Relaxed structures: P-4m2 InGaAs2(100) [zincblende (110)] on Pnnm OsSb2(010)

4 cells of InGaAs2(100) on 5 of OsSb2(010), with [001] along [100]; the film is strained by +0.4% and −2.3% in the plane and +0.5% along its normal. The learned potential PET-MAD placed the film on the substrate, for up to three pairs of terminations. DFT then relaxed up to 6 Å on each side of the interface, with the rest of the substrate held and the rest of the film rigid, and the same atoms of each slab alone.

The interface (48 As, 24 Ga, 24 In, 35 Os and 70 Sb atoms), relaxed in r2SCAN+rVV10:
201
Lattice="0 5.95 0 -16.1279 0 0 0 0 60.48" pbc="T T F"
Sb -14.519 4.148 6.833
Sb -11.293 4.148 6.833
Sb -8.068 4.148 6.833
Sb -4.842 4.148 6.833
Sb -1.617 4.148 6.833
Os -12.904 5.864 8.069
Os -9.679 5.864 8.069
Os -6.453 5.864 8.069
Os -3.227 5.864 8.069
Os -0.002 5.864 8.069
Sb -14.517 1.901 8.788
Sb -11.291 1.901 8.788
Sb -8.066 1.901 8.788
Sb -4.84 1.901 8.788
Sb -1.615 1.901 8.788
Sb -12.904 4.85 10.364
Sb -9.679 4.85 10.364
Sb -6.453 4.85 10.364
Sb -3.228 4.85 10.364
Sb -0.002 4.85 10.364
Os -14.518 2.957 11.268
Os -11.293 2.957 11.268
Os -8.067 2.957 11.268
Os -4.841 2.957 11.268
Os -1.616 2.957 11.268
Sb -12.902 1.079 12.221
Sb -9.677 1.079 12.221
Sb -6.451 1.079 12.221
Sb -3.226 1.079 12.221
Sb 0 1.079 12.221
Sb -14.515 4.054 13.677
Sb -11.29 4.054 13.677
Sb -8.064 4.054 13.677
Sb -4.838 4.054 13.677
Sb -1.613 4.054 13.677
Os -12.902 0 14.625
Os -9.677 0 14.625
Os -6.451 0 14.625
Os -3.226 0 14.625
Os 0 0 14.625
Sb -14.515 1.896 15.573
Sb -11.29 1.896 15.573
Sb -8.064 1.896 15.573
Sb -4.838 1.896 15.573
Sb -1.613 1.896 15.573
Sb -12.902 4.871 17.028
Sb -9.677 4.871 17.028
Sb -6.451 4.871 17.028
Sb -3.226 4.871 17.028
Sb 0 4.871 17.028
Os -14.515 2.975 17.976
Os -11.29 2.975 17.976
Os -8.064 2.975 17.976
Os -4.838 2.975 17.976
Os -1.613 2.975 17.976
Sb -12.902 1.079 18.924
Sb -9.677 1.079 18.924
Sb -6.451 1.079 18.924
Sb -3.226 1.079 18.924
Sb 0 1.079 18.924
Sb -14.515 4.054 20.38
Sb -11.29 4.054 20.38
Sb -8.064 4.054 20.38
Sb -4.838 4.054 20.38
Sb -1.613 4.054 20.38
Os -12.902 0 21.328
Os -9.677 0 21.328
Os -6.451 0 21.328
Os -3.226 0 21.328
Os 0 0 21.328
Sb -14.515 1.896 22.276
Sb -11.29 1.896 22.276
Sb -8.064 1.896 22.276
Sb -4.838 1.896 22.276
Sb -1.613 1.896 22.276
Sb -12.902 4.871 23.731
Sb -9.677 4.871 23.731
Sb -6.451 4.871 23.731
Sb -3.226 4.871 23.731
Sb 0 4.871 23.731
Os -14.515 2.987 24.691
Os -11.3 2.971 24.659
Os -8.055 2.967 24.657
Os -4.836 2.984 24.687
Os -1.612 2.989 24.701
Sb -12.905 1.08 25.63
Sb -9.677 1.084 25.58
Sb -6.447 1.075 25.625
Sb -3.226 1.084 25.658
Sb 0.001 1.086 25.66
Sb -11.263 4.04 27.043
Sb -8.089 4.017 27.048
Sb -14.465 4.105 27.1
Sb -4.89 4.097 27.094
Sb -1.615 4.109 27.118
Os -9.665 0.027 27.874
Os -12.751 0.04 28.028
Os -6.602 0.022 28.008
Os -3.289 0.049 28.098
Os -16.073 0.053 28.103
Sb -14.383 1.912 28.928
Sb -4.981 1.903 28.917
Sb -11.176 1.926 28.958
Sb -8.145 1.908 28.989
Sb -1.621 1.915 28.954
As -7.399 5.061 30.346
As -12.058 5.085 30.375
As -15.889 5.058 30.471
As -3.527 5.056 30.466
Ga -9.764 3.935 30.693
Ga -5.464 3.62 30.94
Ga -13.961 3.625 30.962
Ga -1.644 3.618 31.013
In -11.745 0.732 32.511
In -7.693 0.73 32.479
In -15.789 0.61 32.641
In -3.642 0.61 32.636
As -9.719 2.417 32.687
As -13.802 2.268 32.924
As -5.635 2.266 32.907
As -1.651 2.246 32.959
As -11.706 5.137 34.708
As -7.721 5.146 34.697
Ga -9.709 3.702 34.811
As -15.759 5.07 34.793
As -3.674 5.069 34.79
Ga -13.715 3.729 34.873
Ga -5.719 3.725 34.865
Ga -1.653 3.707 34.893
In -15.761 0.702 36.879
In -11.729 0.702 36.879
In -7.697 0.702 36.879
In -3.665 0.702 36.879
As -13.745 2.337 36.878
As -9.713 2.337 36.878
As -5.681 2.337 36.878
As -1.649 2.337 36.878
Ga -13.745 3.684 38.952
Ga -9.713 3.684 38.952
Ga -5.681 3.684 38.952
Ga -1.649 3.684 38.952
As -15.761 5.072 38.953
As -11.729 5.072 38.953
As -7.697 5.072 38.953
As -3.665 5.072 38.953
In -15.761 0.702 41.027
In -11.729 0.702 41.027
In -7.697 0.702 41.027
In -3.665 0.702 41.027
As -13.745 2.337 41.026
As -9.713 2.337 41.026
As -5.681 2.337 41.026
As -1.649 2.337 41.026
Ga -13.745 3.684 43.1
Ga -9.713 3.684 43.1
Ga -5.681 3.684 43.1
Ga -1.649 3.684 43.1
As -15.761 5.072 43.1
As -11.729 5.072 43.1
As -7.697 5.072 43.1
As -3.665 5.072 43.1
In -15.761 0.702 45.175
In -11.729 0.702 45.175
In -7.697 0.702 45.175
In -3.665 0.702 45.175
As -13.745 2.337 45.174
As -9.713 2.337 45.174
As -5.681 2.337 45.174
As -1.649 2.337 45.174
Ga -13.745 3.684 47.248
Ga -9.713 3.684 47.248
Ga -5.681 3.684 47.248
Ga -1.649 3.684 47.248
As -15.761 5.072 47.248
As -11.729 5.072 47.248
As -7.697 5.072 47.248
As -3.665 5.072 47.248
In -15.76 0.711 49.304
In -11.728 0.711 49.304
In -7.696 0.711 49.304
In -3.664 0.711 49.304
As -13.744 2.36 49.33
As -9.712 2.36 49.33
As -5.68 2.36 49.33
As -1.648 2.36 49.33
As -15.761 5.07 51.399
As -11.729 5.07 51.399
As -7.697 5.07 51.399
As -3.665 5.07 51.399
Ga -13.744 3.668 51.458
Ga -9.712 3.668 51.458
Ga -5.68 3.668 51.458
Ga -1.648 3.668 51.458
In -15.766 1.127 53.015
In -11.734 1.127 53.015
In -7.702 1.127 53.015
In -3.67 1.127 53.015
As -13.751 2.569 53.67
As -9.719 2.569 53.67
As -5.686 2.569 53.67
As -1.655 2.569 53.67

The strained slab of P-4m2 InGaAs2(100) [zincblende (110)] alone (48 As, 24 Ga and 24 In atoms), relaxed in r2SCAN+rVV10:
96
Lattice="0 5.95 0 -16.1279 0 0 0 0 38.4" pbc="T T F"
As -15.747 5.149 7.538
As -11.717 5.149 7.539
As -7.684 5.147 7.54
As -3.651 5.147 7.54
Ga -13.732 4.041 8.339
Ga -9.701 4.042 8.339
Ga -5.668 4.041 8.34
Ga -1.634 4.041 8.34
In -15.746 0.625 9.779
In -11.714 0.625 9.779
In -7.682 0.625 9.78
In -3.65 0.625 9.78
As -13.73 2.265 9.993
As -9.698 2.265 9.993
As -5.666 2.265 9.994
As -1.634 2.265 9.994
Ga -13.731 3.656 12.039
Ga -9.7 3.655 12.039
Ga -5.667 3.655 12.039
Ga -1.635 3.655 12.039
As -15.747 5.058 11.956
As -11.715 5.058 11.956
As -7.684 5.058 11.956
As -3.651 5.058 11.956
In -15.749 0.655 14.074
In -11.717 0.655 14.074
In -7.685 0.655 14.074
In -3.653 0.655 14.074
As -13.733 2.29 14.074
As -9.701 2.29 14.074
As -5.669 2.29 14.074
As -1.637 2.29 14.074
Ga -13.733 3.637 16.148
Ga -9.701 3.637 16.148
Ga -5.669 3.637 16.148
Ga -1.637 3.637 16.148
As -15.749 5.025 16.148
As -11.717 5.025 16.148
As -7.685 5.025 16.148
As -3.653 5.025 16.148
In -15.749 0.655 18.222
In -11.717 0.655 18.222
In -7.685 0.655 18.222
In -3.653 0.655 18.222
As -13.733 2.29 18.221
As -9.701 2.29 18.221
As -5.669 2.29 18.221
As -1.637 2.29 18.221
Ga -13.733 3.637 20.296
Ga -9.701 3.637 20.296
Ga -5.669 3.637 20.296
Ga -1.637 3.637 20.296
As -15.749 5.025 20.296
As -11.717 5.025 20.296
As -7.685 5.025 20.296
As -3.653 5.025 20.296
In -15.749 0.655 22.37
In -11.717 0.655 22.37
In -7.685 0.655 22.37
In -3.653 0.655 22.37
As -13.733 2.29 22.369
As -9.701 2.29 22.369
As -5.669 2.29 22.369
As -1.637 2.29 22.369
Ga -13.733 3.637 24.443
Ga -9.701 3.637 24.443
Ga -5.669 3.637 24.443
Ga -1.637 3.637 24.443
As -15.749 5.025 24.444
As -11.717 5.025 24.444
As -7.685 5.025 24.444
As -3.653 5.025 24.444
In -15.748 0.664 26.499
In -11.716 0.664 26.499
In -7.684 0.664 26.499
In -3.652 0.664 26.499
As -13.732 2.312 26.526
As -9.7 2.312 26.526
As -5.668 2.312 26.526
As -1.636 2.312 26.526
As -15.749 5.022 28.594
As -11.717 5.022 28.594
As -7.685 5.022 28.594
As -3.653 5.022 28.594
Ga -13.733 3.621 28.653
Ga -9.7 3.621 28.653
Ga -5.668 3.621 28.653
Ga -1.637 3.621 28.653
In -15.754 1.08 30.21
In -11.722 1.08 30.21
In -7.69 1.08 30.21
In -3.658 1.08 30.21
As -13.739 2.521 30.865
As -9.707 2.521 30.865
As -5.675 2.521 30.865
As -1.643 2.521 30.865

The interface (48 As, 24 Ga, 24 In, 35 Os and 70 Sb atoms), relaxed in r2SCAN+rVV10:
201
Lattice="0 5.95 0 -16.1279 0 0 0 0 60.48" pbc="T T F"
Sb -14.519 4.148 6.71
Sb -11.293 4.148 6.71
Sb -8.068 4.148 6.71
Sb -4.842 4.148 6.71
Sb -1.617 4.148 6.71
Os -12.904 5.864 7.946
Os -9.679 5.864 7.946
Os -6.453 5.864 7.946
Os -3.227 5.864 7.946
Os -0.002 5.864 7.946
Sb -14.517 1.901 8.665
Sb -11.291 1.901 8.665
Sb -8.066 1.901 8.665
Sb -4.84 1.901 8.665
Sb -1.615 1.901 8.665
Sb -12.904 4.85 10.241
Sb -9.679 4.85 10.241
Sb -6.453 4.85 10.241
Sb -3.228 4.85 10.241
Sb -0.002 4.85 10.241
Os -14.518 2.957 11.144
Os -11.293 2.957 11.144
Os -8.067 2.957 11.144
Os -4.841 2.957 11.144
Os -1.616 2.957 11.144
Sb -12.902 1.079 12.098
Sb -9.677 1.079 12.098
Sb -6.451 1.079 12.098
Sb -3.226 1.079 12.098
Sb 0 1.079 12.098
Sb -14.515 4.054 13.553
Sb -11.29 4.054 13.553
Sb -8.064 4.054 13.553
Sb -4.838 4.054 13.553
Sb -1.613 4.054 13.553
Os -12.902 0 14.501
Os -9.677 0 14.501
Os -6.451 0 14.501
Os -3.226 0 14.501
Os 0 0 14.501
Sb -14.515 1.896 15.449
Sb -11.29 1.896 15.449
Sb -8.064 1.896 15.449
Sb -4.838 1.896 15.449
Sb -1.613 1.896 15.449
Sb -12.902 4.871 16.905
Sb -9.677 4.871 16.905
Sb -6.451 4.871 16.905
Sb -3.226 4.871 16.905
Sb 0 4.871 16.905
Os -14.515 2.975 17.853
Os -11.29 2.975 17.853
Os -8.064 2.975 17.853
Os -4.838 2.975 17.853
Os -1.613 2.975 17.853
Sb -12.902 1.079 18.801
Sb -9.677 1.079 18.801
Sb -6.451 1.079 18.801
Sb -3.226 1.079 18.801
Sb 0 1.079 18.801
Sb -14.515 4.054 20.256
Sb -11.29 4.054 20.256
Sb -8.064 4.054 20.256
Sb -4.838 4.054 20.256
Sb -1.613 4.054 20.256
Os -12.902 0 21.204
Os -9.677 0 21.204
Os -6.451 0 21.204
Os -3.226 0 21.204
Os 0 0 21.204
Sb -14.515 1.896 22.153
Sb -11.29 1.896 22.153
Sb -8.064 1.896 22.153
Sb -4.838 1.896 22.153
Sb -1.613 1.896 22.153
Sb -12.902 4.871 23.608
Sb -9.677 4.871 23.608
Sb -6.451 4.871 23.608
Sb -3.226 4.871 23.608
Sb 0 4.871 23.608
Os -4.834 2.959 24.532
Os -14.515 2.992 24.579
Os -11.286 2.995 24.577
Os -8.079 2.982 24.552
Os -1.607 2.984 24.559
Sb -12.902 1.096 25.526
Sb -9.682 1.093 25.507
Sb -6.446 1.08 25.456
Sb -3.229 1.07 25.476
Sb 0 1.09 25.514
Sb -4.859 3.964 26.939
Sb -8.045 4.12 26.91
Sb -1.658 4.115 26.94
Sb -14.534 4.133 26.994
Sb -11.26 4.143 26.991
Os -6.386 0.008 27.769
Os -3.358 5.925 27.818
Os -0.071 0.04 27.943
Os -9.577 0.066 27.936
Os -12.891 0.056 27.969
Sb -7.896 1.921 28.704
Sb -1.788 1.864 28.703
Sb -14.575 1.894 28.803
Sb -11.213 1.903 28.794
Sb -4.856 1.831 28.947
In -4.55 4.886 30.237
In -12.854 4.919 30.414
In -0.469 4.943 30.377
In -9.102 4.982 30.373
As -6.952 3.388 30.796
As -2.491 3.213 30.891
As -10.935 3.157 31.036
As -14.75 3.14 31.053
As -4.776 0.322 32.56
As -8.812 0.326 32.678
As -0.704 0.258 32.708
Ga -6.805 1.758 32.714
As -12.827 0.235 32.753
Ga -2.71 1.657 32.804
Ga -14.82 1.604 32.948
Ga -10.849 1.631 32.94
In -4.773 4.73 34.721
As -6.755 3.036 34.821
As -2.783 3.034 34.839
In -12.824 4.637 34.829
In -8.754 4.69 34.767
In -0.759 4.651 34.799
As -14.855 3.044 34.902
As -10.784 3.062 34.901
As -12.827 0.279 36.895
As -8.795 0.279 36.895
As -4.763 0.279 36.895
As -0.731 0.279 36.895
Ga -14.843 1.667 36.894
Ga -10.811 1.667 36.894
Ga -6.779 1.667 36.894
Ga -2.747 1.667 36.894
As -14.842 3.014 38.968
As -10.81 3.014 38.968
As -6.779 3.014 38.968
As -2.747 3.014 38.968
In -12.826 4.649 38.969
In -8.795 4.649 38.969
In -4.763 4.649 38.969
In -0.731 4.649 38.969
As -12.827 0.279 41.042
As -8.795 0.279 41.042
As -4.763 0.279 41.042
As -0.731 0.279 41.042
Ga -14.843 1.667 41.042
Ga -10.811 1.667 41.042
Ga -6.779 1.667 41.042
Ga -2.747 1.667 41.042
As -14.842 3.014 43.116
As -10.81 3.014 43.116
As -6.779 3.014 43.116
As -2.747 3.014 43.116
In -12.826 4.649 43.117
In -8.795 4.649 43.117
In -4.763 4.649 43.117
In -0.731 4.649 43.117
As -12.827 0.279 45.19
As -8.795 0.279 45.19
As -4.763 0.279 45.19
As -0.731 0.279 45.19
Ga -14.843 1.667 45.19
Ga -10.811 1.667 45.19
Ga -6.779 1.667 45.19
Ga -2.747 1.667 45.19
As -14.842 3.014 47.264
As -10.81 3.014 47.264
As -6.779 3.014 47.264
As -2.747 3.014 47.264
In -12.826 4.649 47.264
In -8.795 4.649 47.264
In -4.763 4.649 47.264
In -0.731 4.649 47.264
Ga -14.841 1.646 49.304
Ga -10.809 1.646 49.304
Ga -6.777 1.646 49.304
Ga -2.745 1.646 49.304
As -12.825 0.241 49.376
As -8.793 0.241 49.376
As -4.761 0.241 49.376
As -0.729 0.241 49.376
As -14.843 3.031 51.349
As -10.812 3.031 51.349
As -6.779 3.031 51.349
As -2.748 3.031 51.349
In -12.826 4.679 51.559
In -8.794 4.679 51.559
In -4.762 4.679 51.559
In -0.73 4.679 51.559
Ga -14.846 1.27 53.017
Ga -10.814 1.27 53.017
Ga -6.782 1.27 53.017
Ga -2.75 1.27 53.017
As -12.83 0.154 53.803
As -8.798 0.154 53.803
As -4.766 0.154 53.803
As -0.735 0.154 53.803

The strained slab of P-4m2 InGaAs2(100) [zincblende (110)] alone (48 As, 24 Ga and 24 In atoms), relaxed in r2SCAN+rVV10:
96
Lattice="0 5.95 0 -16.1279 0 0 0 0 38.4" pbc="T T F"
As -14.845 2.813 7.535
As -10.813 2.812 7.535
As -6.781 2.812 7.535
As -2.749 2.811 7.535
In -12.83 4.253 8.188
In -8.797 4.253 8.188
In -4.764 4.252 8.189
In -0.734 4.253 8.188
Ga -14.84 1.712 9.746
Ga -10.807 1.713 9.747
Ga -6.775 1.713 9.747
Ga -2.743 1.712 9.746
As -12.824 0.311 9.805
As -8.792 0.311 9.805
As -4.76 0.31 9.805
As -0.728 0.31 9.805
As -14.839 3.02 11.875
As -10.807 3.02 11.875
As -6.775 3.02 11.875
As -2.743 3.02 11.875
In -12.823 4.67 11.9
In -8.791 4.669 11.9
In -4.759 4.669 11.901
In -0.727 4.67 11.9
As -12.824 0.308 13.957
As -8.792 0.308 13.957
As -4.76 0.308 13.957
As -0.728 0.308 13.957
Ga -14.84 1.696 13.956
Ga -10.808 1.696 13.956
Ga -6.776 1.696 13.956
Ga -2.744 1.696 13.956
As -14.84 3.042 16.03
As -10.807 3.042 16.03
As -6.776 3.042 16.03
As -2.744 3.042 16.03
In -12.823 4.678 16.031
In -8.792 4.678 16.031
In -4.76 4.678 16.031
In -0.728 4.678 16.031
As -12.824 0.308 18.104
As -8.792 0.308 18.104
As -4.76 0.308 18.104
As -0.728 0.308 18.104
Ga -14.84 1.696 18.104
Ga -10.808 1.696 18.104
Ga -6.776 1.696 18.104
Ga -2.744 1.696 18.104
As -14.84 3.042 20.178
As -10.807 3.042 20.178
As -6.776 3.042 20.178
As -2.744 3.042 20.178
In -12.823 4.678 20.179
In -8.792 4.678 20.179
In -4.76 4.678 20.179
In -0.728 4.678 20.179
As -12.824 0.308 22.252
As -8.792 0.308 22.252
As -4.76 0.308 22.252
As -0.728 0.308 22.252
Ga -14.84 1.696 22.252
Ga -10.808 1.696 22.252
Ga -6.776 1.696 22.252
Ga -2.744 1.696 22.252
As -14.84 3.042 24.326
As -10.807 3.042 24.326
As -6.776 3.042 24.326
As -2.744 3.042 24.326
In -12.823 4.678 24.326
In -8.792 4.678 24.326
In -4.76 4.678 24.326
In -0.728 4.678 24.326
As -12.822 0.27 26.438
As -8.79 0.27 26.438
As -4.758 0.27 26.438
As -0.726 0.27 26.438
Ga -14.838 1.674 26.366
Ga -10.807 1.674 26.366
Ga -6.774 1.674 26.366
Ga -2.743 1.674 26.366
As -14.84 3.059 28.412
As -10.809 3.059 28.412
As -6.777 3.059 28.412
As -2.744 3.059 28.412
In -12.823 4.707 28.621
In -8.791 4.707 28.621
In -4.759 4.707 28.621
In -0.727 4.707 28.621
Ga -14.843 1.299 30.079
Ga -10.811 1.299 30.079
Ga -6.779 1.299 30.079
Ga -2.747 1.299 30.079
As -12.827 0.183 30.865
As -8.795 0.183 30.865
As -4.763 0.183 30.865
As -0.732 0.183 30.865
